Relaxed structures: amorphous La70Hf30 oxynitride with 10% N

A learned potential made each cell by melting and quenching, and DFT then relaxed it at 0 K.

A cell of the glass, with its volume free (Hf12La28N6O57), relaxed in r2SCAN+rVV10:
103
Lattice="11.8091 0 0 0 11.8091 0 0 0 11.8091" pbc="T T T"
O 1.198 2.444 0.112
O 7.857 5.875 0.121
O 3.95 6.017 0.077
La 10.504 7.187 0.083
Hf 2.804 1.237 0.284
Hf 4.466 10.13 0.322
O 10.271 1.456 0.922
La 2.163 4.738 0.852
N 4.269 2.488 1.117
Hf 6.003 1.157 1.18
O 5.906 8.89 1.229
O 3.038 9.015 1.33
La 9.684 10.819 1.293
O 0.625 6.366 1.418
O 11.398 9.161 1.614
N 1.766 0.354 1.788
O 7.767 0.374 1.796
Hf 0.218 1.623 1.867
O 9.202 4.015 1.873
O 5.914 5.29 1.93
O 4.83 11.425 1.913
Hf 7.923 5.588 2.161
O 9.642 6.74 2.214
La 4.401 7.253 2.437
O 0.767 3.214 2.937
La 11.209 5.114 2.904
O 3.225 5.212 3.193
O 6.058 1.685 3.325
La 8.658 2.136 3.342
La 1.053 8.717 3.41
La 6.578 10.28 3.37
O 8.968 10.219 3.488
La 3.356 0.609 3.593
O 10.994 1.12 3.634
La 5.064 3.794 3.624
O 7.553 6.922 3.735
O 7.482 4.243 3.884
O 5.192 8.664 4.048
La 9.588 8.107 4.225
O 2.365 10.431 4.325
O 11.768 6.622 4.641
O 2.839 7.747 4.575
Hf 0.043 2.515 4.987
N 10.272 3.893 4.984
O 4.81 11.178 5.044
O 11.358 9.533 5.21
O 1.883 1.513 5.254
Hf 7.49 5.627 5.319
Hf 3.878 9.353 5.409
O 8.283 1.326 5.488
O 5.512 5.517 5.516
La 2.701 5.716 5.577
O 7.377 10.046 5.722
O 1.045 4.063 5.938
La 9.492 11.149 5.867
O 4.556 2.799 5.956
La 6.066 1.036 6.142
La 0.994 11.317 6.122
Hf 10.977 5.423 6.168
N 9.263 6.728 6.208
O 11.126 1.39 6.525
O 2.303 9.511 6.882
O 7.682 4.681 7.122
O 4.913 8.952 7.14
La 2.581 2.62 7.431
La 9.166 2.64 7.399
O 0.604 6.143 7.633
Hf 6.665 9.911 7.586
La 5.514 4.329 7.797
O 3.379 5.227 7.781
La 0.345 8.44 7.784
O 8.33 11.167 7.895
O 10.297 4.678 7.991
O 11.203 10.63 7.994
O 2.014 0.469 8.077
O 6.934 2.251 8.215
N 5.539 11.576 8.24
La 8.687 6.429 8.481
La 3.466 10.415 8.793
O 0.858 3.088 8.949
O 7.556 8.611 8.869
Hf 0.182 4.885 9.265
O 10.421 7.842 9.419
La 0.098 0.87 9.479
O 9.86 1.891 9.53
O 4.475 2.574 9.474
Hf 5.917 1.242 9.628
O 5.915 5.85 9.629
O 1.807 8.648 9.629
La 9.489 10.077 9.566
La 3.401 6.811 9.693
O 1.596 5.589 10.473
O 4.723 8.928 10.469
O 10.573 5.007 10.728
O 11.162 10.986 11.032
La 6.78 7.912 11.099
N 2.927 11.26 11.062
O 5.753 11.751 11.308
O 6.912 2.366 11.417
La 9.284 3.086 11.397
La 5.633 4.427 11.539
O 8.839 9.046 11.68
La 1.229 9.737 11.707

A cell of the glass, with its volume free (Hf12La28N6O57), relaxed in r2SCAN+rVV10:
103
Lattice="11.8025 0 0 0 11.8025 0 0 0 11.8025" pbc="T T T"
O 7.832 0.289 0.133
O 4.586 1.355 0.181
O 5.056 10.041 0.315
O 8.582 8.875 0.358
O 8.86 5.979 0.623
Hf 0.791 8.549 0.578
O 11.343 3.824 1.148
O 1.879 0.843 1.203
Hf 9.298 10.805 1.154
La 3.149 2.758 1.332
N 4.702 4.72 1.264
Hf 6.53 5.57 1.329
Hf 9.794 7.548 1.439
La 9.162 2.97 1.478
N 2.173 9.61 1.512
La 4.156 8.31 1.554
O 10.915 9.53 1.662
O 11.737 6.917 1.938
La 5.951 11.795 1.863
O 10.202 0.536 2.054
O 6.032 7.06 2.641
La 0.695 11.325 2.637
O 7.559 4.489 2.7
O 8.012 10.58 2.666
O 7.492 1.628 2.802
O 4.403 1.622 3.079
O 8.998 7.371 3.216
O 5.148 10.019 3.221
La 0.267 4.288 3.279
O 9.968 3.465 3.593
O 3.27 7.875 3.588
La 6.11 3.071 3.881
La 0.998 7.718 4.137
La 7.252 8.782 4.075
O 2.157 5.512 4.182
La 9.041 0.675 4.281
La 4.553 6.073 4.387
N 1.892 10.128 4.496
La 8.924 5.358 4.557
Hf 3.92 9.587 4.714
O 11.431 0.052 4.759
O 1.108 2.68 4.851
La 3.359 1.422 5.223
O 11.501 5.784 5.239
O 3.927 3.709 5.516
O 6.687 4.935 5.452
N 5.153 8.085 5.505
O 7.87 10.78 5.557
O 6.207 1.759 5.858
O 11.455 8.807 5.944
O 8.595 7.704 6.024
O 9.749 2.019 6.148
Hf 0.745 10.505 6.091
Hf 11.732 1.664 6.168
N 4.213 11.026 6.246
La 1.924 4.931 6.353
O 1.634 0.59 6.694
O 2.303 7.361 6.651
La 9.395 9.739 6.949
O 9.233 5.125 6.973
La 6.333 11.595 7.167
La 5.453 3.514 7.311
O 4.585 5.812 7.268
La 7.181 6.47 7.34
La 10.825 6.637 7.303
O 10.995 11.499 7.257
Hf 4.221 7.717 7.35
O 3.871 1.704 7.73
O 0.279 2.982 7.669
O 1.743 10.085 7.91
O 6.05 8.369 8.037
Hf 3.22 11.533 8.009
La 9.365 3.109 8.22
O 0.832 5.786 8.687
O 10.848 8.834 8.748
O 7.279 1.407 8.968
O 7.233 4.466 8.975
N 8.165 10.21 9.114
La 2.148 2.832 9.199
La 1.475 8.041 9.158
O 4.675 10.913 9.224
O 3.804 7.803 9.425
La 11.769 11.41 9.419
O 4.34 3.786 9.535
O 8.419 7.238 9.481
O 10.08 1.323 9.637
O 2.086 0.612 9.662
O 9.902 4.653 10.029
Hf 8.519 0.176 10.05
La 6.05 9.022 10.149
Hf 9.486 8.827 10.233
Hf 8.156 5.472 10.513
La 5.989 2.559 10.625
La 3.886 5.686 10.831
O 1.093 9.765 10.77
O 10.061 10.755 10.99
O 2.099 3.999 11.201
La 0.032 5.287 11.278
O 6.221 6.533 11.274
O 10.889 7.652 11.268
O 1.955 7.074 11.557
La 3.031 11.206 11.551
O 7.395 3.934 11.761

A cell of the glass, with its volume free (Hf12La27N7O54), relaxed in r2SCAN+rVV10:
100
Lattice="11.6258 0 0 0 11.6258 0 0 0 11.6258" pbc="T T T"
O 6.31 0.233 0.066
La 5.037 6.788 0.386
O 4.217 2.594 0.501
O 6.217 4.564 0.527
La 10.684 8.929 0.848
La 11.033 2.723 0.924
O 9.43 4.552 1.005
N 2.813 6.988 0.957
O 3.12 11.336 1.014
La 6.489 2.16 1.163
O 8.779 7.339 1.345
O 10.991 11.565 1.259
O 1.759 2.05 1.464
O 0.775 4.703 1.614
O 7.542 9.772 1.686
N 1.098 9.211 1.774
La 5.283 10.49 1.886
La 2.933 3.878 2.349
La 10.562 5.9 2.466
O 6.14 7.206 2.551
La 1.313 11.511 2.615
La 8.891 11.589 2.567
La 7.154 5.013 2.715
Hf 2.15 7.765 2.779
O 8.511 2.796 2.998
Hf 7.853 8.311 3.029
N 6.516 0.531 3.082
O 9.654 9.428 3.313
N 5.599 3.375 3.358
O 3.389 9.04 3.736
O 11.549 1.713 3.794
O 2.984 6.137 3.842
O 0.351 7.36 3.975
O 9.019 7.031 4.163
Hf 6.92 2.084 4.302
O 6.629 9.173 4.449
O 2.204 3.584 4.473
O 10.498 4.631 4.47
O 2.48 0.517 4.554
Hf 9.927 2.61 4.603
N 8.829 0.815 4.86
La 4.973 7.464 4.882
O 6.337 5.653 4.96
Hf 10.53 8.559 5.017
Hf 1.417 1.951 5.444
O 0.088 10.111 5.361
La 4.555 4.016 5.531
La 1.312 5.726 5.489
O 8.167 3.338 5.713
La 2.386 10.178 5.938
La 6.873 11.007 5.94
La 8.814 5.575 6.027
O 5.863 1.957 6.122
O 11.168 2.455 6.339
O 8.988 9.789 6.276
O 3.531 5.818 6.475
O 1.843 7.899 6.628
La 10.35 0.105 6.679
N 10.291 7.485 6.809
O 2.503 2.917 6.922
O 1.453 0.506 7.045
O 4.566 10.878 6.965
O 7.391 7.081 7.168
O 8.068 0.951 7.595
Hf 7.317 2.822 7.563
O 5.803 4.368 7.741
O 4.875 7.822 7.651
Hf 8.614 8.462 7.769
La 3.838 1.307 7.909
Hf 2.988 6.943 8.062
O 8.522 4.201 8.426
Hf 5.986 6.269 8.361
O 1.291 5.972 8.653
O 7.247 9.767 8.721
La 0.536 2.593 8.758
La 0.072 8.012 8.835
O 10.51 0.688 8.934
O 6.114 2.088 9.149
La 4.814 9.776 9.125
O 2.578 8.587 9.186
O 9.379 7.883 9.514
O 4.189 5.962 9.553
O 2.849 2.786 9.801
O 3.439 0.018 9.873
La 7.827 0.438 9.903
O 6.918 6.499 10.06
La 4.961 3.781 10.196
O 11.288 3.975 10.436
La 9.268 5.369 10.491
O 0.241 9.863 10.5
O 0.794 1.302 10.78
Hf 10.858 11.61 10.772
O 9.217 10.382 10.984
La 1.451 5.522 11.075
La 7.612 8.723 11.138
O 11.356 6.921 11.157
Hf 2.786 1.34 11.386
O 9.294 1.487 11.431
N 5.169 8.992 11.372
La 2.461 9.387 11.432

A cell of the glass, with its volume free (Hf12La28N6O57), relaxed in r2SCAN+rVV10:
103
Lattice="11.8595 0 0 0 11.8595 0 0 0 11.8595" pbc="T T T"
O 4.625 2.054 0.034
La 1.643 8.861 0.064
Hf 10.593 7.102 0.246
La 4.531 11.287 0.155
La 0.036 0.376 0.434
La 8.187 11.838 0.469
O 5.65 7.222 0.682
N 8.805 7.91 0.665
Hf 6.338 2.814 0.827
O 10.807 5.183 0.787
O 0.362 2.884 0.995
Hf 10.155 3.277 1.338
La 2.747 2.114 1.548
La 7.509 5.918 1.514
O 0.189 7.545 1.547
O 3.142 9.745 1.645
O 9.894 1.209 1.721
N 8.189 3.674 1.655
O 5.235 4.241 1.861
O 6.327 10.309 1.92
La 1.165 5.305 2.017
N 6.919 1.291 2.185
N 1.136 0.276 2.469
O 4.053 0.395 2.462
La 4.745 8.4 2.653
La 8.201 9.066 2.906
O 3.334 6.418 3.027
Hf 8.232 2.437 3.369
O 10.345 3.221 3.45
O 9.378 6.929 3.436
O 6.602 7.193 3.354
Hf 2.582 10.99 3.399
Hf 5.85 11.801 3.438
N 2.591 3.673 3.464
Hf 4.246 4.734 3.558
O 10.05 10.425 3.641
La 11.43 0.975 4.024
O 0.475 6.06 4.042
La 11.302 8.218 4.015
O 1.645 9.323 4.193
O 4.502 10.36 4.274
O 7.318 10.75 4.442
O 7.418 3.788 4.567
O 5.704 1.204 5.038
O 8.917 1.23 4.96
La 7.946 6.139 5.023
O 2.292 0.143 5.191
La 11.295 4.48 5.396
Hf 9.082 11.003 5.41
O 4.397 4.811 5.549
La 2.283 6.817 5.491
O 8.956 8.865 5.606
La 2.562 2.821 5.919
O 0.193 2.356 6.045
O 10.969 11.556 6.039
O 0.349 7.951 6.288
La 1.055 10.225 6.437
O 9.516 5.296 6.513
La 4.63 11.631 6.54
La 7.473 2.472 6.626
O 1.509 4.907 6.575
O 6.735 7.247 6.669
Hf 7.719 8.901 7.229
O 8.385 10.971 7.362
O 3.332 7.09 7.557
O 3.449 1.63 7.707
La 5.336 5.644 7.708
O 2.99 10.364 7.662
O 6.379 1.022 7.925
La 10.939 1.354 7.94
O 6.092 9.892 8.062
O 9.104 2.647 8.423
O 6.72 3.803 8.503
La 10 6.278 8.572
O 0.227 11.175 8.577
N 8.728 8.332 8.824
La 1.859 5.788 8.98
La 4.072 8.779 9.03
Hf 6.995 11.401 9.147
O 3.836 4.548 9.207
O 11.664 4.695 9.225
La 2.312 0.183 9.373
La 4.989 2.402 9.491
La 10.456 9.84 9.6
O 4.94 0.049 9.741
O 5.52 6.928 9.651
O 0.542 1.91 9.816
Hf 8.206 3.545 10.067
O 8.91 11.542 10.072
O 8.783 5.463 10.277
O 11.363 7.542 10.312
O 2.795 7.283 10.59
O 3.015 10.084 10.582
La 7.217 8.087 10.74
Hf 0.164 3.566 10.805
O 6.671 10.379 10.941
O 7.293 1.822 11.023
O 10.015 2.981 11.146
O 6.484 4.307 11.241
O 1.819 4.631 11.4
La 4.39 5.632 11.358
O 2.275 0.579 11.666
O 11.469 10.089 11.658

A cell of the glass, with its volume free (Hf11La28N6O55), relaxed in r2SCAN+rVV10:
100
Lattice="11.7191 0 0 0 11.7191 0 0 0 11.7191" pbc="T T T"
La 4.311 7.398 0.123
La 4.998 0.933 0.213
O 8.719 6.648 0.302
N 1.382 1.583 0.35
Hf 1.942 3.614 0.363
O 0.983 10.232 0.373
O 5.965 5.68 0.571
O 9.662 1.259 0.739
La 7.599 8.861 0.755
La 11.216 6.153 0.98
Hf 7.858 5.028 1.156
O 1.886 7.337 1.224
La 10.676 11.004 1.345
O 6.603 11.393 1.309
O 3.781 2.719 1.453
O 10.276 8.572 1.559
Hf 4.851 4.401 1.724
O 4.963 8.834 1.94
N 1.092 4.452 1.99
La 2.359 9.553 2.152
N 6.67 3.598 2.317
La 8.099 1.509 2.447
O 9.504 4.822 2.427
La 2.243 1.591 2.908
O 3.815 11.45 2.873
O 4.031 5.709 2.987
Hf 2.043 6.315 2.995
O 7.435 6.296 3.006
Hf 5.728 10.679 3.013
O 0.778 11.09 3.146
O 7.454 9.31 3.207
O 11.545 6.691 3.367
O 9.648 11.518 3.451
La 9.334 7.743 3.551
O 0.166 2.001 4.029
N 6.647 0.439 4.077
La 11.277 4.235 4.075
Hf 7.692 4.498 4.091
La 5.659 7.57 4.075
N 2.534 8.06 4.053
O 8.729 2.761 4.378
Hf 11.295 0.223 4.563
O 3.247 2.854 4.754
O 1.524 5.39 4.817
O 5.327 9.702 4.832
N 6.013 4.684 5.243
La 5.574 2.105 5.341
La 8.058 10.77 5.289
O 10.148 9.045 5.425
La 3.23 10.389 5.55
O 7.757 7.533 5.631
La 0.61 7.607 5.597
O 1.204 0.092 5.812
O 8.696 4.974 5.832
La 3.602 5.266 5.808
O 10.131 0.311 6.272
O 4.015 0.728 6.49
La 1.936 2.208 6.594
O 11.649 3.476 6.602
Hf 6.997 5.793 6.734
La 9.405 2.683 6.821
O 5.213 6.845 6.809
O 1.548 9.336 6.819
Hf 9.24 8.226 7.088
O 7 1.987 7.174
O 10.654 6.817 7.2
O 1.937 6.727 7.476
O 7.725 9.837 7.477
O 3.006 4.016 7.701
O 4.024 9.743 7.84
La 0.142 10.991 7.832
O 7.885 7.139 8.201
La 0.276 5.148 8.392
Hf 2.564 8.415 8.377
O 6.57 4.82 8.547
La 5.946 8.494 8.47
O 10.199 9.371 8.516
La 4.351 0.338 8.702
O 1.929 0.696 8.791
O 9.909 4.088 8.817
O 9.203 1.518 9.034
La 7.134 2.628 9.41
La 4.289 4.77 9.406
La 8.551 11.1 9.357
O 1.399 9.476 9.521
O 3.853 7.323 9.554
La 8.831 5.813 9.805
O 6.428 0.331 9.937
O 4.819 2.578 10.061
O 11.294 11.651 10.159
O 11.052 6.602 10.285
O 0.706 4.126 10.621
La 11.166 8.863 10.641
La 10.624 2.339 10.726
Hf 1.559 0.012 10.801
O 6.198 8.382 10.752
O 3.566 11.296 10.906
O 8.386 3.891 11.294
O 9.116 9.997 11.257
O 3.555 4.916 11.714

A cell of the glass, with its volume free (Hf12La26N6O54), relaxed in r2SCAN+rVV10:
98
Lattice="11.5517 0 0 0 11.5517 0 0 0 11.5517" pbc="T T T"
O 6.312 1.552 0.091
Hf 1.746 5.843 0.106
Hf 9.593 8.323 0.15
La 10.284 0.062 0.242
La 5.339 4.333 0.217
O 11.358 9.335 0.205
O 3.609 2.601 0.397
La 2.436 9.367 0.463
O 0.168 4.713 0.698
O 4.234 11.033 0.698
O 3.373 5.185 1.097
N 9.093 6.757 1.255
N 8.325 9.502 1.312
O 0.802 1.38 1.615
O 8.517 3.615 1.623
O 1.773 7.248 1.562
O 6.237 6.017 1.749
O 5.62 8.685 1.917
Hf 7.439 7.668 2.109
La 7.176 1.731 2.196
O 9.347 0.575 2.282
La 10.733 2.963 2.487
La 2.963 2.923 2.634
O 5.402 3.281 2.629
La 4.074 6.914 2.612
O 2.587 9.706 2.787
Hf 8.496 10.367 3.236
La 4.702 10.548 3.247
O 0.96 4.111 3.426
La 0.288 6.418 3.515
La 7.313 4.758 3.671
La 0.937 11.237 3.735
O 3.407 0.937 3.803
N 6.958 11.453 3.834
O 7.92 8.359 3.913
O 9.637 5.132 4.136
O 11.31 1.71 4.446
O 7.438 2.649 4.533
O 5.44 6.166 4.481
O 0.47 8.393 4.543
O 9.987 10.647 4.536
O 2.742 6.534 4.557
O 3.364 3.649 4.832
La 5.088 2.108 5.247
O 4.829 9.386 5.348
La 9.086 1.219 5.42
La 0.935 3.396 5.663
Hf 3.986 5.397 5.782
La 6.672 7.747 5.909
La 2.614 8.557 5.884
O 1.393 10.648 5.903
O 0.047 5.599 5.953
Hf 9.581 5.26 6.179
O 7.527 5.39 6.203
La 10.705 9.146 6.209
O 9.937 3.251 6.428
O 9.186 7.332 6.75
O 5.081 3.903 6.774
O 3.85 1.105 7.046
O 2.475 4.928 7.104
O 4.61 6.863 7.154
O 10.038 0.186 7.405
La 5.282 10.739 7.409
O 7.284 9.417 7.603
O 7.351 0.821 7.707
O 0.95 8.13 7.662
La 1.772 0.111 7.949
O 0.904 2.384 8.053
O 3.61 9.283 8.101
O 9.97 5.295 8.313
La 0.742 5.799 8.307
La 6.61 4.742 8.367
La 3.434 3.242 8.455
Hf 8.706 10.627 8.489
La 10.107 2.35 8.577
N 10.196 9.225 8.638
Hf 9.098 7.318 8.814
Hf 3.871 7.464 9.217
Hf 7.061 1.48 9.648
O 5.372 2.781 9.625
O 8.093 3.222 9.552
Hf 0.393 8.769 9.565
O 4.689 5.606 9.683
O 5.572 11.445 9.688
O 2.85 1.218 9.791
O 7.825 6.083 9.788
O 1.236 10.515 9.935
O 1.849 4.48 10.036
N 8.573 0.161 10.191
O 10.617 7.073 10.206
N 1.99 7.346 10.15
O 8.192 8.647 10.216
O 4.563 8.445 10.745
O 10.574 2.297 10.922
Hf 4.409 1.012 11.016
La 1.277 2.485 11.051
La 9.351 4.84 11.295
La 6.365 9.775 11.267
